Relaxed crystal structures

SrPbTe2 (R-3m), relaxed in r2SCAN+rVV10:
{"group": "R-3m", "cell": {"a": 4.656, "c": 22.913}, "sites": [["Sr", "3a", 0, 0, 0], ["Pb", "3b", 0, 0, 0.5], ["Te", "6c", 0, 0, 0.2483]]}

SrPbTe2 (I41/amd), relaxed in r2SCAN+rVV10:
{"group": "I4_1/amd", "origin": 1, "cell": {"a": 6.58, "c": 13.208}, "sites": [["Sr", "4a", 0, 0, 0], ["Pb", "4b", 0, 0, 0.5], ["Te", "8e", 0, 0, 0.2524]]}

BaPbTe2 (I41/amd), relaxed in r2SCAN+rVV10:
{"group": "I4_1/amd", "origin": 1, "cell": {"a": 6.777, "c": 13.532}, "sites": [["Ba", "4a", 0, 0, 0], ["Pb", "4b", 0, 0, 0.5], ["Te", "8e", 0, 0, 0.2581]]}

BaPbTe2 (P41212), relaxed in r2SCAN+rVV10:
{"group": "P4_12_12", "cell": {"a": 6.833, "c": 13.527}, "sites": [["Ba", "4a", 0.2479, 0.2479, 0], ["Pb", "4a", 0.7683, 0.7683, 0], ["Te", "8b", 0.2284, 0.7482, 0.9921]]}

SrPbTe2 (P4/mmm), relaxed in r2SCAN+rVV10:
{"group": "P4/mmm", "cell": {"a": 4.653, "c": 6.588}, "sites": [["Sr", "1a", 0, 0, 0], ["Pb", "1d", 0.5, 0.5, 0.5], ["Te", "1b", 0, 0, 0.5], ["Te", "1c", 0.5, 0.5, 0]]}

SrPbTe2 (P-3m1), relaxed in r2SCAN+rVV10:
{"group": "P-3m1", "cell": {"a": 4.656, "c": 22.806}, "sites": [["Sr", "1a", 0, 0, 0], ["Sr", "2d", "1/3", "2/3", 0.8294], ["Pb", "2d", "1/3", "2/3", 0.338], ["Pb", "1b", 0, 0, 0.5], ["Te", "2d", "1/3", "2/3", 0.0853], ["Te", "2c", 0, 0, 0.256], ["Te", "2d", "1/3", "2/3", 0.581]]}
